Relaxed crystal structures

Cs2MgCl4 (Pnma), relaxed in r2SCAN:
{"group": "Pnma", "cell": {"a": 9.851, "b": 7.468, "c": 13.307}, "sites": [["Cs", "4c", 0.6356, 0.25, 0.4136], ["Cs", "4c", 0.98, 0.25, 0.6793], ["Mg", "4c", 0.2297, 0.25, 0.4232], ["Cl", "4c", 0.9947, 0.25, 0.409], ["Cl", "4c", 0.3127, 0.25, 0.5876], ["Cl", "8d", 0.3237, -0.0017, 0.3483]]}

Cs2MgCl4 (Fd-3m), relaxed in r2SCAN:
{"group": "Fd-3m", "origin": 2, "cell": {"a": 12.815}, "sites": [["Cs", "16c", 0, 0, 0], ["Mg", "8b", 0.375, 0.375, 0.375], ["Cl", "32e", 0.2685, 0.2685, 0.2685]]}

Rb2MgCl4 (Pnma), relaxed in r2SCAN:
{"group": "Pnma", "cell": {"a": 15.959, "b": 9.471, "c": 7.009}, "sites": [["Rb", "4a", 0, 0, 0], ["Rb", "4c", 0.277, 0.25, 0.9896], ["Mg", "4c", 0.097, 0.25, 0.4243], ["Cl", "4c", 0.0965, 0.25, 0.7573], ["Cl", "4c", 0.4593, 0.25, 0.1956], ["Cl", "8d", 0.163, 0.0523, 0.2898]]}

CsKMgCl4 (Pnma), relaxed in r2SCAN:
{"group": "Pnma", "cell": {"a": 16.199, "b": 9.764, "c": 6.808}, "sites": [["K", "4a", 0, 0, 0], ["Cs", "4c", 0.2719, 0.25, 0.9559], ["Mg", "4c", 0.0788, 0.25, 0.4107], ["Cl", "4c", 0.0709, 0.25, 0.7527], ["Cl", "4c", 0.4481, 0.25, 0.239], ["Cl", "8d", 0.1486, 0.0582, 0.2866]]}

RbNaMgCl4 (Pnma), relaxed in r2SCAN:
{"group": "Pnma", "cell": {"a": 15.69, "b": 8.651, "c": 6.581}, "sites": [["Na", "4a", 0, 0, 0], ["Rb", "4c", 0.2635, 0.25, 0.9824], ["Mg", "4c", 0.0674, 0.25, 0.4093], ["Cl", "4c", 0.0707, 0.25, 0.7627], ["Cl", "4c", 0.4361, 0.25, 0.2624], ["Cl", "8d", 0.1368, 0.0343, 0.2691]]}

RbKMgCl4 (Pnma), relaxed in r2SCAN:
{"group": "Pnma", "cell": {"a": 15.756, "b": 9.316, "c": 6.86}, "sites": [["K", "4a", 0, 0, 0], ["Rb", "4c", 0.2732, 0.25, 0.9807], ["Mg", "4c", 0.0878, 0.25, 0.4171], ["Cl", "4c", 0.0851, 0.25, 0.757], ["Cl", "4c", 0.4511, 0.25, 0.2205], ["Cl", "8d", 0.1561, 0.0492, 0.2827]]}

KNaMgBr2Cl2 (Pnma), relaxed in r2SCAN:
{"group": "Pnma", "cell": {"a": 15.53, "b": 8.767, "c": 6.667}, "sites": [["Na", "4a", 0, 0, 0], ["K", "4c", 0.261, 0.25, 1.0151], ["Mg", "4c", 0.0655, 0.25, 0.4308], ["Cl", "4c", 0.0751, 0.25, 0.7797], ["Cl", "4c", 0.4369, 0.25, 0.2545], ["Br", "8d", 0.1422, 0.0222, 0.2864]]}

RbNaMgCl4 (P21/c), relaxed in r2SCAN:
{"group": "P2_1/c", "cell": {"a": 10.433, "b": 7.146, "c": 9.869, "beta": 104.57}, "sites": [["Rb", "4e", 0.1735, 0.7518, 0.049], ["Na", "4e", 0.4471, 0.2609, 0.5994], ["Mg", "4e", 0.1782, 0.2517, 0.2948], ["Cl", "4e", 0.0108, 0.9899, 0.2366], ["Cl", "4e", 0.1718, 0.2105, 0.5437], ["Cl", "4e", 0.3696, 0.0326, 0.3238], ["Cl", "4e", 0.3384, 0.5095, 0.3612]]}

RbNaMgCl4 (Pmc21), relaxed in r2SCAN:
{"group": "Pmc2_1", "cell": {"a": 3.874, "b": 14.495, "c": 12.372}, "sites": [["Rb", "2a", 0, 0.4213, 0.756], ["Rb", "2b", 0.5, 0.0912, 0.2379], ["Mg", "2a", 0, 0.8505, 0.4095], ["Mg", "2a", 0, 0.3584, 0.4423], ["Na", "2b", 0.5, 0.6491, 0.5693], ["Na", "2b", 0.5, 0.1403, 0.5665], ["Cl", "2a", 0, 0.9074, 0.2194], ["Cl", "2a", 0, 0.2196, 0.0924], ["Cl", "2a", 0, 0.5221, 0.5086], ["Cl", "2a", 0, 0.1915, 0.4132], ["Cl", "2b", 0.5, 0.6082, 0.8065], ["Cl", "2b", 0.5, 0.2615, 0.8627], ["Cl", "2b", 0.5, 0.9584, 0.463], ["Cl", "2b", 0.5, 0.3312, 0.5747]]}

RbNaMgBr2Cl2 (Pmc21), relaxed in r2SCAN:
{"group": "Pmc2_1", "cell": {"a": 4.045, "b": 14.724, "c": 12.773}, "sites": [["Rb", "2a", 0, 0.4307, 0.756], ["Rb", "2b", 0.5, 0.1044, 0.2435], ["Mg", "2a", 0, 0.8534, 0.4105], ["Mg", "2a", 0, 0.3555, 0.4447], ["Na", "2b", 0.5, 0.6477, 0.56], ["Na", "2b", 0.5, 0.138, 0.5824], ["Cl", "2a", 0, 0.9167, 0.228], ["Cl", "2a", 0, 0.2221, 0.0865], ["Cl", "2a", 0, 0.5203, 0.5018], ["Cl", "2a", 0, 0.1907, 0.4235], ["Br", "2b", 0.5, 0.6175, 0.7991], ["Br", "2b", 0.5, 0.2632, 0.8563], ["Br", "2b", 0.5, 0.9639, 0.4706], ["Br", "2b", 0.5, 0.3332, 0.5813]]}

CsKMgBr2Cl2 (Pmc21), relaxed in r2SCAN:
{"group": "Pmc2_1", "cell": {"a": 4.194, "b": 15.689, "c": 13.445}, "sites": [["Cs", "2a", 0, 0.4248, 0.756], ["Cs", "2b", 0.5, 0.1106, 0.248], ["Mg", "2a", 0, 0.8627, 0.4107], ["Mg", "2a", 0, 0.359, 0.4431], ["K", "2b", 0.5, 0.6469, 0.5584], ["K", "2b", 0.5, 0.1417, 0.5948], ["Cl", "2a", 0, 0.929, 0.2453], ["Cl", "2a", 0, 0.2111, 0.0725], ["Cl", "2a", 0, 0.512, 0.4931], ["Cl", "2a", 0, 0.2054, 0.4243], ["Br", "2b", 0.5, 0.6163, 0.8052], ["Br", "2b", 0.5, 0.2473, 0.8467], ["Br", "2b", 0.5, 0.963, 0.4714], ["Br", "2b", 0.5, 0.3424, 0.5728]]}

RbNaMgBr3Cl (Pmc21), relaxed in r2SCAN:
{"group": "Pmc2_1", "cell": {"a": 4.058, "b": 15.207, "c": 12.831}, "sites": [["Rb", "2a", 0, 0.4254, 0.756], ["Rb", "2b", 0.5, 0.091, 0.2314], ["Mg", "2a", 0, 0.8546, 0.407], ["Mg", "2a", 0, 0.3581, 0.4418], ["Na", "2b", 0.5, 0.6616, 0.5675], ["Na", "2b", 0.5, 0.1395, 0.5788], ["Cl", "2a", 0, 0.9122, 0.2229], ["Cl", "2a", 0, 0.2131, 0.0853], ["Br", "2a", 0, 0.5269, 0.5097], ["Br", "2a", 0, 0.1882, 0.4125], ["Br", "2b", 0.5, 0.6102, 0.8003], ["Br", "2b", 0.5, 0.2595, 0.8566], ["Br", "2b", 0.5, 0.9642, 0.4632], ["Br", "2b", 0.5, 0.3314, 0.5786]]}

RbNaMgBr2Cl2 (P21/c), relaxed in r2SCAN:
{"group": "P2_1/c", "cell": {"a": 10.885, "b": 7.403, "c": 9.828, "beta": 103.27}, "sites": [["Rb", "4e", 0.1674, 0.7443, 0.0432], ["Na", "4e", 0.4332, 0.2529, 0.6035], ["Mg", "4e", 0.1649, 0.2509, 0.2912], ["Cl", "4e", 0.0057, 0.9942, 0.2345], ["Cl", "4e", 0.1599, 0.2156, 0.5401], ["Br", "4e", 0.3558, 0.0141, 0.3248], ["Br", "4e", 0.3416, 0.5033, 0.3517]]}

RbNaMgBr2Cl2 (Pmc21), relaxed in r2SCAN:
{"group": "Pmc2_1", "cell": {"a": 3.963, "b": 15.156, "c": 12.662}, "sites": [["Rb", "2a", 0, 0.4205, 0.756], ["Rb", "2b", 0.5, 0.0832, 0.219], ["Mg", "2a", 0, 0.8456, 0.3957], ["Mg", "2a", 0, 0.3622, 0.4311], ["Na", "2b", 0.5, 0.6616, 0.5696], ["Na", "2b", 0.5, 0.1406, 0.559], ["Cl", "2a", 0, 0.9016, 0.2094], ["Cl", "2a", 0, 0.2137, 0.0801], ["Br", "2a", 0, 0.5286, 0.5102], ["Br", "2a", 0, 0.193, 0.3927], ["Cl", "2b", 0.5, 0.6019, 0.8042], ["Cl", "2b", 0.5, 0.2595, 0.8575], ["Br", "2b", 0.5, 0.9618, 0.4503], ["Br", "2b", 0.5, 0.3297, 0.5732]]}
